Relaxed structures from a DFT study of H2S adsorbed on α-cristobalite SiO2(101) with 4.9 F per nm²

They can include metastable forms and reference structures, such as a clean host or a free molecule. Learned potentials proposed many of the starting structures, and made any amorphous part.

A slab (F8H10O56SSi32), relaxed in r2SCAN+rVV10 with the first 40 atoms held:
107
Lattice="12.8567 0 0 -2.0524 12.6918 0 0 0 25" pbc="T T F"
H 7.08 2.814 5
H 3.353 5.987 5
H -0.375 9.16 5
H 8.755 12.333 5
H 1.73 0.184 5.474
H 10.859 3.357 5.474
H 7.132 6.53 5.474
H 3.405 9.703 5.474
O 5.86 1.102 6.332
O 2.133 4.275 6.332
O 11.262 7.448 6.332
O 7.535 10.621 6.332
Si 6.589 2.542 6.355
Si 2.862 5.715 6.355
Si -0.866 8.888 6.355
Si 8.264 12.061 6.355
Si 2.254 0.294 6.843
O 9.267 0.518 6.773
Si 11.383 3.467 6.843
O 5.539 3.691 6.773
Si 7.656 6.64 6.843
O 1.812 6.864 6.773
Si 3.929 9.813 6.843
O 10.941 10.037 6.773
O 0 2.816 6.898
O 9.129 5.989 6.898
O 5.402 9.162 6.898
O 1.675 12.335 6.898
Si 5.232 0.017 7.345
O 2.383 1.84 7.29
Si 1.505 3.19 7.345
O 11.512 5.013 7.29
Si 10.634 6.363 7.345
O 7.785 8.186 7.29
Si 6.907 9.536 7.345
O 4.058 11.358 7.29
O 7.806 2.577 7.414
O 4.078 5.75 7.414
O 0.351 8.923 7.414
O 9.48 12.096 7.414
Si 9.104 1.718 7.844
Si 5.376 4.891 7.845
Si 1.649 8.064 7.845
Si 10.778 11.238 7.845
O 10.408 2.673 7.866
O 6.68 5.847 7.866
O 2.953 9.019 7.865
O -0.774 12.192 7.865
O 5.271 0.646 8.834
O 1.534 3.811 8.837
O 10.659 6.997 8.833
O 6.938 10.168 8.831
O 8.896 1.125 9.328
O 5.177 4.295 9.33
O 1.451 7.467 9.329
O 10.577 10.645 9.33
Si 4.723 0.361 10.324
O 0.269 2.082 10.336
Si 0.993 3.525 10.33
O 9.389 5.259 10.302
Si 10.115 6.703 10.323
O 5.655 8.445 10.313
Si 6.398 9.88 10.323
O 1.939 11.613 10.309
O 3.675 1.512 10.743
O -0.057 4.675 10.747
O 5.351 11.032 10.747
Si 9.523 1.27 10.812
Si 5.796 4.442 10.817
Si 2.067 7.612 10.818
O 9.053 7.834 10.762
Si -1.658 10.776 10.818
O 10.992 0.612 10.853
O 7.267 3.782 10.876
O 3.539 6.954 10.88
O -0.179 10.131 10.86
O 9.669 2.82 11.241
O 5.939 5.995 11.239
O 2.214 9.164 11.241
Si 12.491 0.968 11.315
Si 8.775 4.154 11.298
Si 5.046 7.329 11.302
Si 1.323 10.501 11.298
O -1.529 12.323 11.261
O 5.935 0.395 11.39
O 2.216 3.577 11.382
O 11.337 6.741 11.376
O 7.619 9.918 11.373
O 8.539 0.505 11.829
Si 3.516 2.724 11.799
O 4.821 3.662 11.833
Si -0.218 5.893 11.796
O 1.086 6.833 11.828
Si 8.913 9.064 11.803
O 10.245 9.958 11.817
Si 5.192 12.246 11.798
F 12.5 1.546 12.778
F 8.807 4.73 12.761
F 5.08 7.9 12.767
F 1.35 11.073 12.762
F 3.306 2.143 13.238
F -0.428 5.319 13.239
F 5.002 11.669 13.245
F 8.689 8.508 13.252
H 10.24 0.346 14.415
S 8.712 11.802 14.407
H 7.498 11.235 14.499

A slab (F8H10O56SSi32), relaxed in r2SCAN+rVV10 with the first 40 atoms held:
107
Lattice="12.8567 0 0 -2.0524 12.6918 0 0 0 25" pbc="T T F"
H 7.08 2.814 5
H 3.353 5.987 5
H -0.375 9.16 5
H 8.755 12.333 5
H 1.73 0.184 5.474
H 10.859 3.357 5.474
H 7.132 6.53 5.474
H 3.405 9.703 5.474
O 5.86 1.102 6.332
O 2.133 4.275 6.332
O 11.262 7.448 6.332
O 7.535 10.621 6.332
Si 6.589 2.542 6.355
Si 2.862 5.715 6.355
Si -0.866 8.888 6.355
Si 8.264 12.061 6.355
Si 2.254 0.294 6.843
O 9.267 0.518 6.773
Si 11.383 3.467 6.843
O 5.539 3.691 6.773
Si 7.656 6.64 6.843
O 1.812 6.864 6.773
Si 3.929 9.813 6.843
O 10.941 10.037 6.773
O 0 2.816 6.898
O 9.129 5.989 6.898
O 5.402 9.162 6.898
O 1.675 12.335 6.898
Si 5.232 0.017 7.345
O 2.383 1.84 7.29
Si 1.505 3.19 7.345
O 11.512 5.013 7.29
Si 10.634 6.363 7.345
O 7.785 8.186 7.29
Si 6.907 9.536 7.345
O 4.058 11.358 7.29
O 7.806 2.577 7.414
O 4.078 5.75 7.414
O 0.351 8.923 7.414
O 9.48 12.096 7.414
Si 9.104 1.718 7.845
Si 5.376 4.892 7.845
Si 1.649 8.065 7.845
Si 10.778 11.238 7.844
O 10.408 2.673 7.866
O 6.68 5.847 7.865
O 2.953 9.019 7.865
O -0.774 12.192 7.866
O 5.261 0.637 8.837
O 1.53 3.824 8.833
O 10.665 6.995 8.831
O 6.946 10.166 8.834
O 8.905 1.122 9.33
O 5.179 4.294 9.329
O 1.448 7.472 9.33
O 10.57 10.645 9.328
Si 4.721 0.352 10.331
O 0.261 2.086 10.302
Si 0.986 3.53 10.323
O 9.383 5.271 10.313
Si 10.125 6.707 10.323
O 5.668 8.44 10.309
Si 6.399 9.88 10.324
O 1.945 11.6 10.337
O 3.67 1.502 10.748
O 9.079 7.859 10.748
O 5.35 11.03 10.743
Si 9.524 1.268 10.817
Si 5.794 4.439 10.818
O -0.076 4.659 10.762
Si 2.07 7.602 10.817
Si -1.659 10.789 10.811
O 10.995 0.609 10.876
O 7.266 3.781 10.88
O 3.549 6.958 10.859
O -0.19 10.13 10.852
O 9.666 2.821 11.239
O 5.941 5.991 11.241
O -1.513 12.338 11.242
Si 12.503 0.981 11.298
Si 8.774 4.156 11.302
Si 5.051 7.328 11.298
O 2.198 9.15 11.262
Si 1.31 10.487 11.314
O 5.944 0.404 11.382
O 2.208 3.567 11.377
O 11.347 6.744 11.372
O 7.611 9.915 11.389
O 8.549 0.489 11.833
Si 3.51 2.719 11.797
O 4.814 3.659 11.828
Si -0.216 5.89 11.803
O 1.117 6.783 11.816
Si 8.92 9.073 11.799
O 10.215 10.023 11.83
Si 5.191 12.242 11.799
F 12.535 1.557 12.761
F 8.807 4.727 12.767
F 5.077 7.9 12.762
F 1.317 11.064 12.778
F 3.3 2.145 13.239
F 8.728 8.497 13.246
F 4.981 11.662 13.239
F -0.44 5.335 13.252
S -0.41 8.63 14.404
H -0.991 9.839 14.39
H 11.261 8.008 14.51

A slab (F8H10O56SSi32), relaxed in r2SCAN+rVV10 with the first 40 atoms held:
107
Lattice="12.8567 0 0 -2.0524 12.6918 0 0 0 25" pbc="T T F"
H 7.08 2.814 5
H 3.353 5.987 5
H -0.375 9.16 5
H 8.755 12.333 5
H 1.73 0.184 5.474
H 10.859 3.357 5.474
H 7.132 6.53 5.474
H 3.405 9.703 5.474
O 5.86 1.102 6.332
O 2.133 4.275 6.332
O 11.262 7.448 6.332
O 7.535 10.621 6.332
Si 6.589 2.542 6.355
Si 2.862 5.715 6.355
Si -0.866 8.888 6.355
Si 8.264 12.061 6.355
Si 2.254 0.294 6.843
O 9.267 0.518 6.773
Si 11.383 3.467 6.843
O 5.539 3.691 6.773
Si 7.656 6.64 6.843
O 1.812 6.864 6.773
Si 3.929 9.813 6.843
O 10.941 10.037 6.773
O 0 2.816 6.898
O 9.129 5.989 6.898
O 5.402 9.162 6.898
O 1.675 12.335 6.898
Si 5.232 0.017 7.345
O 2.383 1.84 7.29
Si 1.505 3.19 7.345
O 11.512 5.013 7.29
Si 10.634 6.363 7.345
O 7.785 8.186 7.29
Si 6.907 9.536 7.345
O 4.058 11.358 7.29
O 7.806 2.577 7.414
O 4.078 5.75 7.414
O 0.351 8.923 7.414
O 9.48 12.096 7.414
Si 9.104 1.718 7.844
Si 5.376 4.891 7.845
Si 1.649 8.064 7.845
Si 10.778 11.238 7.845
O 10.408 2.673 7.866
O 6.68 5.847 7.866
O 2.953 9.019 7.865
O -0.774 12.192 7.865
O 5.271 0.647 8.834
O 1.533 3.81 8.837
O 10.659 6.997 8.833
O 6.938 10.168 8.831
O 8.896 1.125 9.328
O 5.177 4.295 9.33
O 1.451 7.467 9.329
O 10.577 10.645 9.33
Si 4.724 0.361 10.324
O 0.27 2.081 10.339
Si 0.994 3.525 10.331
O 9.391 5.258 10.302
Si 10.116 6.702 10.323
O 5.656 8.444 10.313
Si 6.398 9.879 10.322
O 1.94 11.613 10.309
O 3.676 1.512 10.743
O -0.057 4.675 10.748
O 5.352 11.031 10.748
Si 9.523 1.269 10.811
Si 5.797 4.442 10.817
Si 2.067 7.612 10.818
O 9.053 7.832 10.763
Si -1.657 10.774 10.817
O 10.992 0.611 10.853
O 7.268 3.782 10.875
O 3.539 6.954 10.88
O -0.178 10.131 10.859
O 9.669 2.819 11.242
O 5.939 5.994 11.239
O 2.214 9.164 11.241
Si 12.491 0.967 11.316
Si 8.776 4.154 11.298
Si 5.046 7.329 11.302
Si 1.324 10.501 11.297
O -1.529 12.322 11.262
O 5.936 0.395 11.389
O 2.217 3.578 11.382
O 11.338 6.741 11.376
O 7.619 9.916 11.372
O 8.54 0.504 11.83
Si 3.517 2.724 11.799
O 4.822 3.661 11.833
Si -0.217 5.892 11.797
O 1.087 6.832 11.828
Si 8.914 9.062 11.803
O 10.246 9.955 11.816
Si 5.193 12.245 11.798
F 12.498 1.542 12.78
F 8.807 4.73 12.761
F 5.08 7.9 12.767
F 1.349 11.073 12.761
F 3.307 2.144 13.239
F -0.428 5.319 13.239
F 5.002 11.669 13.246
F 8.689 8.506 13.252
H 10.188 0.314 14.382
S 8.699 11.788 14.405
H 7.503 11.184 14.495
